Relaxed structures from a DFT study of O on N's site at the threading edge (a-type) dislocation in GaN (P63mc)

They can include metastable forms and reference structures, such as a clean host or a free molecule. Learned potentials proposed many of the starting structures, and made any amorphous part.

The defect in the dipole's cell (Ga340N339O, charge +1), relaxed in r2SCAN:
680
Lattice="27.1054 0 -0.0001 1.511 27.6512 -0.0001 0 0 10.3674" pbc="T T T"
Ga 26.252 1.757 -0.001
Ga 4.122 4.736 -0.001
Ga 7.867 4.752 0
Ga 17.973 9.805 0.001
Ga 21.075 9.772 0.001
Ga 14.909 9.941 0
Ga 24.166 9.852 0.001
Ga 27.195 10.047 -0.001
Ga 11.894 10.129 0
Ga 19.519 12.539 0.004
Ga 22.58 12.565 0.003
Ga 16.494 12.687 0.002
Ga 25.588 12.767 0
Ga 13.499 12.893 0.001
Ga 10.525 13.123 -0.001
Ga 21.038 15.253 0.002
Ga 18.05 15.412 0.003
Ga 24.019 15.467 0.001
Ga 15.076 15.658 0.002
Ga 26.98 15.769 0
Ga 12.077 15.861 0.003
Ga 2.894 15.974 0.001
Ga 9.044 16.014 0.002
Ga 5.967 16.056 0
Ga 19.644 18.083 0.003
Ga 22.416 18.111 0.002
Ga 16.731 18.403 0.005
Ga 25.327 18.48 0.006
Ga 13.698 18.603 0.006
Ga 1.27 18.685 0.004
Ga 10.621 18.746 0.003
Ga 4.376 18.796 0.002
Ga 7.505 18.815 0.002
Ga 23.218 21.14 0.001
Ga 26.502 21.336 0
Ga 12.337 21.448 0
Ga 2.655 21.49 0
Ga 9.117 21.542 0
Ga 5.892 21.558 0
Ga 21.051 23.707 0
Ga 17.523 23.899 0.001
Ga 24.555 23.922 0.006
Ga 14.141 24.079 0.002
Ga 27.953 24.104 0.001
Ga 4.199 24.244 0
Ga 10.808 24.228 0
Ga 7.507 24.285 0
Ga 19.349 26.497 -0.001
Ga 15.941 26.663 0.001
Ga 26.146 26.671 0.002
Ga 2.446 26.845 0.001
Ga 12.553 26.839 0
Ga 9.176 26.992 -0.001
N 5.212 7.797 1.949
N 17.977 9.815 1.946
N 21.077 9.78 1.945
N 24.169 9.863 1.944
N 14.906 9.954 1.947
N 11.878 10.145 1.945
N 27.209 10.058 1.942
N 3.034 10.379 1.922
N 8.943 10.419 1.923
N 5.988 10.651 1.899
N 19.525 12.561 1.939
N 22.57 12.587 1.937
N 16.502 12.703 1.943
N 25.578 12.782 1.939
N 13.508 12.915 1.945
N 1.433 13.071 1.936
N 10.533 13.137 1.938
N 4.437 13.296 1.928
N 7.526 13.316 1.929
N 21.03 15.301 1.924
N 18.045 15.426 1.936
N 24.015 15.482 1.933
N 15.083 15.681 1.947
N 26.969 15.787 1.941
N 12.088 15.881 1.945
N 2.883 15.993 1.939
N 9.058 16.033 1.941
N 5.968 16.071 1.939
N 19.552 18.125 1.921
N 22.47 18.141 1.917
N 16.691 18.425 1.943
N 25.356 18.502 1.942
N 13.687 18.621 1.949
N 1.28 18.697 1.944
N 4.381 18.803 1.945
N 7.51 18.822 1.946
N 10.624 18.758 1.947
O 18.56 21.14 1.925
N 23.461 21.182 1.933
N 19.522 1.53 1.964
N 16.194 1.585 1.964
N 22.859 1.575 1.964
N 12.823 1.74 1.964
N 26.252 1.727 1.964
N 2.562 1.91 1.966
N 9.425 1.922 1.967
N 5.997 2.086 1.973
N 17.882 4.277 1.959
N 21.166 4.264 1.958
N 24.474 4.336 1.959
N 14.588 4.369 1.96
N 0.732 4.496 1.962
N 11.245 4.532 1.963
N 4.169 4.707 1.971
N 7.82 4.724 1.972
N 19.524 7.009 1.953
N 22.734 7.032 1.953
N 16.323 7.073 1.954
N 25.955 7.147 1.953
N 13.121 7.211 1.955
N 2.093 7.363 1.951
N 9.893 7.411 1.952
N 6.78 7.807 1.95
N 15.509 21.297 1.952
N 26.577 21.344 1.951
N 12.321 21.448 1.953
N 2.677 21.484 1.953
N 9.117 21.537 1.954
N 5.899 21.551 1.953
N 21.029 23.643 1.98
N 17.538 23.857 1.971
N 24.559 23.904 1.971
N 14.148 24.055 1.964
N 27.957 24.083 1.962
N 4.2 24.223 1.961
N 10.813 24.209 1.962
N 7.51 24.268 1.961
N 19.353 26.458 1.972
N 22.718 26.463 1.97
N 15.949 26.625 1.966
N 26.143 26.638 1.966
N 2.444 26.814 1.964
N 12.56 26.809 1.965
N 5.833 26.967 1.966
N 9.183 26.966 1.966
Ga 19.923 19.916 2.517
Ga 22.156 19.961 2.503
Ga 17.851 0.68 2.591
Ga 21.197 0.68 2.591
Ga 14.475 0.826 2.592
Ga 24.59 0.828 2.593
Ga 0.891 1.002 2.593
Ga 11.086 1.003 2.593
Ga 4.31 1.171 2.59
Ga 7.681 1.172 2.59
Ga 16.218 3.439 2.591
Ga 19.522 3.384 2.591
Ga 22.833 3.426 2.591
Ga 12.882 3.587 2.591
Ga 26.188 3.568 2.591
Ga 2.485 3.752 2.595
Ga 9.499 3.768 2.595
Ga 5.996 3.967 2.596
Ga 17.909 6.123 2.591
Ga 21.136 6.108 2.591
Ga 14.685 6.216 2.591
Ga 24.376 6.178 2.59
Ga 0.53 6.334 2.589
Ga 11.449 6.376 2.59
Ga 3.819 6.533 2.59
Ga 8.174 6.553 2.592
Ga 19.52 8.847 2.594
Ga 16.401 8.914 2.595
Ga 22.651 8.869 2.594
Ga 25.758 8.983 2.594
Ga 13.322 9.055 2.595
Ga 1.7 9.189 2.595
Ga 10.29 9.245 2.595
Ga 4.61 9.554 2.587
Ga 7.377 9.57 2.587
Ga 17.978 11.644 2.596
Ga 21.058 11.606 2.594
Ga 24.131 11.692 2.593
Ga 14.942 11.794 2.595
Ga 27.15 11.899 2.591
Ga 11.943 11.994 2.592
Ga 3.006 12.199 2.59
Ga 8.971 12.239 2.591
Ga 5.986 12.407 2.59
Ga 19.511 14.37 2.595
Ga 22.572 14.4 2.593
Ga 16.495 14.529 2.595
Ga 25.579 14.611 2.59
Ga 13.518 14.758 2.593
Ga 1.436 14.9 2.591
Ga 10.526 14.967 2.592
Ga 4.445 15.099 2.592
Ga 7.505 15.119 2.593
Ga 21.03 17.089 2.583
Ga 18.051 17.228 2.6
Ga 24.008 17.295 2.59
Ga 15.115 17.514 2.599
Ga 26.935 17.62 2.593
Ga 12.109 17.715 2.594
Ga 2.86 17.814 2.593
Ga 5.95 17.89 2.592
Ga 9.049 17.855 2.593
Ga 16.906 20.204 2.623
Ga 25.087 20.315 2.591
Ga 13.848 20.45 2.591
Ga 1.119 20.519 2.588
Ga 4.308 20.629 2.589
Ga 7.503 20.65 2.59
Ga 10.689 20.587 2.59
Ga 22.927 22.939 2.602
Ga 19.205 23.009 2.61
Ga 15.763 23.119 2.597
Ga 26.325 23.16 2.589
Ga 2.565 23.313 2.589
Ga 12.433 23.28 2.59
Ga 5.866 23.384 2.59
Ga 9.144 23.372 2.59
Ga 21.043 25.57 2.592
Ga 17.603 25.722 2.592
Ga 24.48 25.738 2.594
Ga 14.207 25.895 2.593
Ga 27.89 25.915 2.592
Ga 4.17 26.063 2.591
Ga 7.507 26.111 2.59
Ga 10.837 26.052 2.591
N 17.913 6.126 4.545
N 21.129 6.114 4.544
N 14.711 6.215 4.544
N 24.35 6.183 4.543
N 0.448 6.325 4.539
N 11.534 6.362 4.54
N 3.561 6.49 4.52
N 8.438 6.509 4.52
N 19.516 8.843 4.538
N 16.403 8.905 4.538
N 22.644 8.864 4.537
N 13.341 9.04 4.537
N 25.741 8.971 4.534
N 1.661 9.169 4.53
N 10.332 9.222 4.532
N 4.538 9.539 4.5
N 7.453 9.555 4.5
N 17.968 11.631 4.534
N 21.056 11.595 4.533
N 24.139 11.677 4.531
N 14.937 11.78 4.536
N 27.156 11.884 4.531
N 11.941 11.976 4.536
N 3.002 12.194 4.521
N 8.978 12.234 4.523
N 5.988 12.372 4.51
N 19.499 14.348 4.526
N 22.585 14.374 4.523
N 16.491 14.524 4.534
N 25.587 14.601 4.529
N 13.515 14.745 4.538
N 1.442 14.891 4.53
N 10.522 14.958 4.533
N 4.451 15.084 4.527
N 7.499 15.104 4.527
N 21.033 17.016 4.498
N 18.078 17.239 4.525
N 23.984 17.294 4.518
N 15.147 17.516 4.542
N 26.916 17.614 4.535
N 12.12 17.708 4.54
N 2.853 17.807 4.536
N 9.049 17.848 4.538
N 5.948 17.886 4.536
N 21.797 19.874 4.536
N 17.143 20.249 4.542
N 24.928 20.307 4.546
N 13.911 20.45 4.55
N 28.174 20.522 4.547
N 4.293 20.634 4.545
N 10.707 20.589 4.547
N 7.504 20.655 4.545
N 17.848 0.695 4.558
N 21.198 0.699 4.558
N 14.475 0.846 4.555
N 24.587 0.854 4.556
N 0.888 1.03 4.557
N 11.088 1.025 4.557
N 4.314 1.204 4.561
N 7.678 1.202 4.561
N 19.521 3.396 4.552
N 22.83 3.443 4.551
N 16.219 3.452 4.552
N 12.891 3.6 4.552
N 26.179 3.586 4.552
N 2.471 3.766 4.559
N 9.514 3.778 4.56
N 5.997 4.026 4.572
N 20.231 19.857 4.551
N 19.212 22.928 4.555
N 22.862 22.96 4.569
N 15.787 23.125 4.562
N 26.298 23.172 4.557
N 2.555 23.33 4.553
N 12.443 23.291 4.555
N 5.864 23.4 4.551
N 9.147 23.385 4.552
N 21.035 25.577 4.567
N 17.608 25.733 4.558
N 24.47 25.757 4.56
N 14.212 25.915 4.557
N 27.884 25.94 4.557
N 4.171 26.09 4.556
N 7.507 26.132 4.555
N 10.836 26.075 4.557
Ga 4.884 7.715 5.084
Ga 7.11 7.729 5.085
Ga 16.19 1.615 5.183
Ga 19.523 1.557 5.182
Ga 22.864 1.607 5.183
Ga 12.82 1.769 5.182
Ga 26.252 1.757 5.183
Ga 2.558 1.936 5.183
Ga 9.427 1.946 5.182
Ga 5.996 2.122 5.18
Ga 17.883 4.294 5.181
Ga 21.164 4.282 5.181
Ga 14.592 4.385 5.179
Ga 24.468 4.356 5.179
Ga 0.713 4.511 5.177
Ga 11.263 4.544 5.176
Ga 4.122 4.736 5.183
Ga 7.867 4.752 5.183
Ga 19.523 7.013 5.181
Ga 22.721 7.037 5.18
Ga 16.334 7.074 5.18
Ga 25.912 7.148 5.178
Ga 13.166 7.209 5.178
Ga 1.946 7.354 5.178
Ga 10.042 7.4 5.178
Ga 17.973 9.805 5.185
Ga 21.075 9.772 5.185
Ga 14.909 9.941 5.184
Ga 24.166 9.852 5.184
Ga 27.195 10.047 5.183
Ga 11.894 10.129 5.183
Ga 3.012 10.377 5.177
Ga 8.968 10.415 5.178
Ga 5.989 10.575 5.165
Ga 19.519 12.539 5.188
Ga 22.579 12.565 5.187
Ga 16.494 12.687 5.186
Ga 25.588 12.767 5.183
Ga 13.499 12.893 5.185
Ga 1.443 13.059 5.181
Ga 10.525 13.123 5.183
Ga 4.451 13.266 5.181
Ga 7.513 13.286 5.181
Ga 21.037 15.254 5.188
Ga 18.05 15.41 5.191
Ga 24.018 15.468 5.185
Ga 15.075 15.657 5.189
Ga 26.979 15.769 5.184
Ga 12.077 15.861 5.187
Ga 2.894 15.974 5.185
Ga 9.044 16.014 5.186
Ga 5.967 16.056 5.184
Ga 19.641 18.081 5.192
Ga 22.412 18.113 5.186
Ga 16.729 18.402 5.203
Ga 25.326 18.479 5.191
Ga 13.697 18.603 5.191
Ga 1.269 18.684 5.187
Ga 10.621 18.746 5.188
Ga 4.376 18.796 5.186
Ga 7.505 18.815 5.186
Ga 18.849 21.114 5.194
Ga 23.212 21.136 5.189
Ga 15.569 21.29 5.193
Ga 26.501 21.335 5.185
Ga 12.337 21.448 5.186
Ga 2.654 21.489 5.184
Ga 9.117 21.542 5.184
Ga 5.892 21.558 5.184
Ga 21.053 23.706 5.196
Ga 17.521 23.9 5.194
Ga 24.556 23.921 5.193
Ga 14.139 24.08 5.188
Ga 27.953 24.104 5.186
Ga 4.199 24.244 5.183
Ga 10.807 24.228 5.184
Ga 7.506 24.285 5.183
Ga 19.349 26.497 5.185
Ga 22.727 26.502 5.186
Ga 15.94 26.663 5.186
Ga 26.146 26.671 5.187
Ga 2.446 26.844 5.185
Ga 12.553 26.839 5.185
Ga 5.836 26.994 5.183
Ga 9.176 26.992 5.183
N 19.523 1.532 7.147
N 16.194 1.587 7.148
N 22.859 1.575 7.148
N 12.821 1.743 7.148
N 26.252 1.727 7.147
N 17.882 4.278 7.142
N 21.166 4.265 7.142
N 24.474 4.336 7.143
N 14.587 4.37 7.144
N 0.732 4.496 7.146
N 11.244 4.533 7.147
N 19.524 7.009 7.137
N 22.734 7.032 7.136
N 16.323 7.074 7.137
N 25.956 7.146 7.137
N 13.121 7.212 7.138
N 2.093 7.362 7.134
N 9.893 7.412 7.136
N 5.212 7.797 7.133
N 6.78 7.807 7.134
N 17.977 9.815 7.13
N 21.077 9.78 7.129
N 24.17 9.861 7.128
N 14.906 9.954 7.131
N 11.878 10.145 7.128
N 27.21 10.057 7.125
N 3.034 10.379 7.106
N 8.943 10.419 7.107
N 5.988 10.651 7.082
N 19.525 12.56 7.123
N 22.572 12.584 7.121
N 16.502 12.704 7.127
N 25.58 12.779 7.122
N 13.509 12.916 7.129
N 1.434 13.07 7.12
N 10.533 13.137 7.122
N 4.437 13.296 7.112
N 7.526 13.316 7.112
N 21.034 15.295 7.108
N 18.045 15.427 7.122
N 24.019 15.476 7.117
N 15.083 15.685 7.132
N 26.971 15.786 7.125
N 12.088 15.881 7.128
N 2.884 15.993 7.123
N 9.057 16.033 7.124
N 5.969 16.071 7.123
N 19.569 18.107 7.102
N 22.483 18.131 7.098
N 16.693 18.442 7.136
N 25.361 18.5 7.126
N 13.685 18.621 7.133
N 1.282 18.697 7.127
N 4.382 18.803 7.129
N 7.51 18.822 7.13
N 10.623 18.758 7.131
N 18.589 21.155 7.122
N 23.459 21.175 7.118
N 15.497 21.297 7.141
N 26.577 21.344 7.134
N 12.319 21.447 7.139
N 2.677 21.484 7.136
N 9.116 21.537 7.138
N 5.899 21.551 7.137
N 14.142 24.06 7.148
N 27.956 24.082 7.146
N 4.199 24.223 7.144
N 10.812 24.209 7.145
N 7.509 24.268 7.144
N 2.444 26.814 7.148
N 12.558 26.812 7.148
N 5.833 26.967 7.15
N 2.562 1.91 7.15
N 9.425 1.923 7.15
N 5.997 2.086 7.157
N 4.169 4.707 7.154
N 7.82 4.725 7.155
N 21.027 23.639 7.17
N 17.521 23.883 7.157
N 24.558 23.901 7.156
N 19.352 26.461 7.155
N 22.715 26.461 7.155
N 15.945 26.634 7.151
N 26.142 26.637 7.15
N 9.183 26.966 7.15
Ga 19.921 19.928 7.665
Ga 22.147 19.949 7.694
Ga 17.852 0.68 7.774
Ga 21.196 0.678 7.774
Ga 14.473 0.829 7.775
Ga 24.589 0.827 7.776
Ga 0.891 1.002 7.777
Ga 11.085 1.004 7.777
Ga 4.309 1.171 7.774
Ga 7.681 1.173 7.774
Ga 16.218 3.44 7.774
Ga 19.522 3.384 7.774
Ga 22.833 3.426 7.774
Ga 12.882 3.588 7.775
Ga 26.188 3.567 7.775
Ga 2.485 3.752 7.779
Ga 9.499 3.769 7.779
Ga 5.996 3.967 7.78
Ga 17.909 6.123 7.775
Ga 21.136 6.108 7.775
Ga 14.685 6.216 7.774
Ga 24.376 6.178 7.774
Ga 0.53 6.334 7.773
Ga 11.448 6.377 7.773
Ga 3.819 6.532 7.774
Ga 8.174 6.553 7.775
Ga 19.52 8.847 7.778
Ga 16.401 8.915 7.779
Ga 22.651 8.869 7.777
Ga 25.758 8.982 7.778
Ga 13.322 9.055 7.779
Ga 1.7 9.188 7.778
Ga 10.29 9.245 7.779
Ga 4.61 9.554 7.771
Ga 7.377 9.57 7.771
Ga 17.978 11.645 7.779
Ga 21.058 11.606 7.778
Ga 24.132 11.691 7.777
Ga 14.942 11.795 7.778
Ga 27.152 11.898 7.775
Ga 11.943 11.995 7.776
Ga 3.007 12.199 7.774
Ga 8.971 12.239 7.774
Ga 5.987 12.407 7.773
Ga 19.512 14.372 7.778
Ga 22.575 14.396 7.776
Ga 16.495 14.532 7.779
Ga 25.582 14.608 7.774
Ga 13.52 14.761 7.777
Ga 1.437 14.899 7.775
Ga 10.526 14.967 7.776
Ga 4.445 15.098 7.776
Ga 7.505 15.119 7.776
Ga 21.038 17.086 7.765
Ga 18.055 17.238 7.777
Ga 24.015 17.29 7.773
Ga 15.124 17.526 7.779
Ga 26.938 17.62 7.776
Ga 12.11 17.715 7.777
Ga 2.861 17.814 7.776
Ga 5.951 17.89 7.776
Ga 9.05 17.855 7.776
Ga 16.982 20.26 7.776
Ga 25.085 20.314 7.773
Ga 13.855 20.45 7.774
Ga 28.224 20.519 7.772
Ga 4.307 20.629 7.773
Ga 7.503 20.65 7.774
Ga 10.69 20.587 7.773
Ga 19.168 22.922 7.772
Ga 22.916 22.935 7.779
Ga 15.762 23.123 7.772
Ga 26.323 23.159 7.772
Ga 2.565 23.313 7.773
Ga 12.432 23.279 7.773
Ga 5.866 23.384 7.773
Ga 9.144 23.372 7.773
Ga 21.035 25.555 7.772
Ga 17.602 25.725 7.775
Ga 24.478 25.736 7.776
Ga 14.206 25.898 7.776
Ga 27.89 25.915 7.776
Ga 4.17 26.063 7.774
Ga 7.507 26.111 7.774
Ga 10.837 26.053 7.774
N 17.849 0.695 9.742
N 21.197 0.699 9.742
N 14.475 0.847 9.74
N 24.587 0.854 9.739
N 0.888 1.03 9.741
N 11.088 1.025 9.741
N 4.314 1.204 9.745
N 7.678 1.202 9.745
N 19.521 3.396 9.736
N 22.83 3.443 9.735
N 16.219 3.452 9.736
N 12.891 3.6 9.736
N 26.179 3.586 9.735
N 2.471 3.766 9.743
N 9.514 3.778 9.743
N 17.913 6.126 9.728
N 21.129 6.114 9.728
N 14.711 6.215 9.727
N 24.35 6.183 9.726
N 0.448 6.325 9.723
N 11.534 6.362 9.724
N 3.561 6.49 9.703
N 8.438 6.509 9.704
N 19.516 8.843 9.722
N 16.403 8.905 9.722
N 22.644 8.864 9.721
N 13.341 9.04 9.72
N 25.741 8.971 9.718
N 1.661 9.169 9.713
N 10.332 9.222 9.716
N 4.538 9.539 9.683
N 7.453 9.555 9.684
N 17.968 11.631 9.718
N 21.056 11.595 9.717
N 24.139 11.676 9.715
N 14.937 11.781 9.72
N 27.156 11.884 9.715
N 11.941 11.977 9.719
N 3.002 12.194 9.705
N 8.978 12.234 9.707
N 5.988 12.372 9.694
N 19.499 14.348 9.709
N 22.587 14.373 9.708
N 16.491 14.524 9.717
N 25.588 14.6 9.713
N 13.515 14.745 9.722
N 1.442 14.891 9.714
N 10.522 14.958 9.717
N 4.451 15.084 9.71
N 7.499 15.104 9.711
N 21.036 17.016 9.684
N 18.082 17.241 9.707
N 23.987 17.293 9.703
N 15.148 17.517 9.725
N 26.918 17.614 9.719
N 12.12 17.708 9.725
N 2.854 17.807 9.72
N 9.049 17.848 9.721
N 5.948 17.886 9.72
N 20.249 19.852 9.747
N 21.808 19.874 9.744
N 24.93 20.308 9.73
N 13.912 20.449 9.736
N 28.175 20.522 9.73
N 4.293 20.634 9.729
N 10.707 20.589 9.731
N 7.504 20.655 9.729
N 15.789 23.126 9.744
N 26.298 23.172 9.741
N 2.555 23.33 9.736
N 12.444 23.291 9.739
N 5.864 23.4 9.735
N 9.147 23.385 9.735
N 17.609 25.734 9.746
N 24.47 25.758 9.744
N 14.212 25.916 9.741
N 27.884 25.94 9.74
N 4.171 26.09 9.74
N 7.507 26.132 9.739
N 10.837 26.075 9.741
N 5.997 4.026 9.756
N 17.147 20.253 9.751
N 19.21 22.929 9.765
N 22.861 22.961 9.751
N 21.034 25.577 9.75
Ga 4.884 7.715 10.268
Ga 7.11 7.729 10.268
Ga 5.989 10.575 10.349
Ga 18.86 21.104 10.286
Ga 16.19 1.615 10.366
Ga 19.523 1.557 10.366
Ga 22.864 1.607 10.366
Ga 12.82 1.769 10.366
Ga 2.558 1.936 10.366
Ga 9.427 1.946 10.366
Ga 5.996 2.122 10.363
Ga 17.883 4.294 10.364
Ga 21.164 4.282 10.364
Ga 14.592 4.385 10.363
Ga 24.468 4.356 10.363
Ga 0.713 4.511 10.36
Ga 11.263 4.544 10.36
Ga 19.523 7.013 10.365
Ga 22.721 7.037 10.364
Ga 16.334 7.074 10.364
Ga 25.912 7.148 10.362
Ga 13.166 7.209 10.361
Ga 1.946 7.354 10.361
Ga 10.042 7.4 10.362
Ga 3.012 10.377 10.361
Ga 8.967 10.415 10.361
Ga 1.443 13.059 10.365
Ga 4.451 13.266 10.364
Ga 7.513 13.286 10.365
Ga 15.571 21.29 10.364
Ga 22.727 26.501 10.365
Ga 5.836 26.994 10.366
